Relaxed crystal structures

Ti3PbH3 (Pm-3n), relaxed in r2SCAN:
{"group": "Pm-3n", "cell": {"a": 5.413}, "sites": [["Ti", "6c", 0.25, 0, 0.5], ["Pb", "2a", 0, 0, 0], ["H", "6d", 0.25, 0.5, 0]]}

Ti3TlH3 (Pm-3n), relaxed in r2SCAN:
{"group": "Pm-3n", "cell": {"a": 5.404}, "sites": [["Ti", "6c", 0.25, 0, 0.5], ["Tl", "2a", 0, 0, 0], ["H", "6d", 0.25, 0.5, 0]]}

TiV2H (P4/nmm), relaxed in r2SCAN:
{"group": "P4/nmm", "origin": 1, "cell": {"a": 3.144, "c": 9.423}, "sites": [["H", "2a", 0, 0, 0], ["Ti", "2c", 0, 0.5, 0.1099], ["V", "2c", 0, 0.5, 0.7197], ["V", "2c", 0, 0.5, 0.4229]]}

Ti3HgH3 (Pm-3n), relaxed in r2SCAN:
{"group": "Pm-3n", "cell": {"a": 5.351}, "sites": [["Ti", "6c", 0.25, 0, 0.5], ["Hg", "2a", 0, 0, 0], ["H", "6d", 0.25, 0.5, 0]]}

Ti3HgH3 (Pm-3n), relaxed in PBEsol:
{"group": "Pm-3n", "cell": {"a": 5.303}, "sites": [["Ti", "6c", 0.25, 0, 0.5], ["Hg", "2a", 0, 0, 0], ["H", "6d", 0.25, 0.5, 0]]}

TiCoH (Pmma), relaxed in r2SCAN:
{"group": "Pmma", "cell": {"a": 4.349, "b": 2.956, "c": 4.479}, "sites": [["H", "2a", 0, 0, 0], ["Co", "2e", 0.25, 0, 0.3024], ["Ti", "2f", 0.25, 0.5, 0.7534]]}

Ti3Co2H2 (I4/mmm), relaxed in r2SCAN:
{"group": "I4/mmm", "cell": {"a": 2.96, "c": 17.014}, "sites": [["Ti", "2a", 0, 0, 0], ["Ti", "4e", 0, 0, 0.1789], ["Co", "4e", 0, 0, 0.4135], ["H", "4d", 0, 0.5, 0.25]]}

TiNiH (Pmma), relaxed in r2SCAN:
{"group": "Pmma", "cell": {"a": 4.334, "b": 2.931, "c": 4.483}, "sites": [["H", "2a", 0, 0, 0], ["Ni", "2e", 0.25, 0, 0.3187], ["Ti", "2f", 0.25, 0.5, 0.7712]]}

Ti2H (Pn-3m), relaxed in r2SCAN:
{"group": "Pn-3m", "origin": 1, "cell": {"a": 4.226}, "sites": [["H", "2a", 0, 0, 0], ["Ti", "4b", 0.25, 0.25, 0.25]]}

Ti3SbH2 (P42/mmc), relaxed in r2SCAN:
{"group": "P4_2/mmc", "cell": {"a": 5.302, "c": 5.314}, "sites": [["Sb", "2c", 0, 0.5, 0], ["Ti", "2e", 0, 0, 0.25], ["Ti", "4k", 0.2529, 0.5, 0.5], ["H", "4j", 0.2516, 0, 0]]}

Ti3SnH2 (P42/mmc), relaxed in r2SCAN:
{"group": "P4_2/mmc", "cell": {"a": 5.341, "c": 5.318}, "sites": [["Sn", "2c", 0, 0.5, 0], ["Ti", "2e", 0, 0, 0.25], ["Ti", "4k", 0.2541, 0.5, 0.5], ["H", "4j", 0.2524, 0, 0]]}
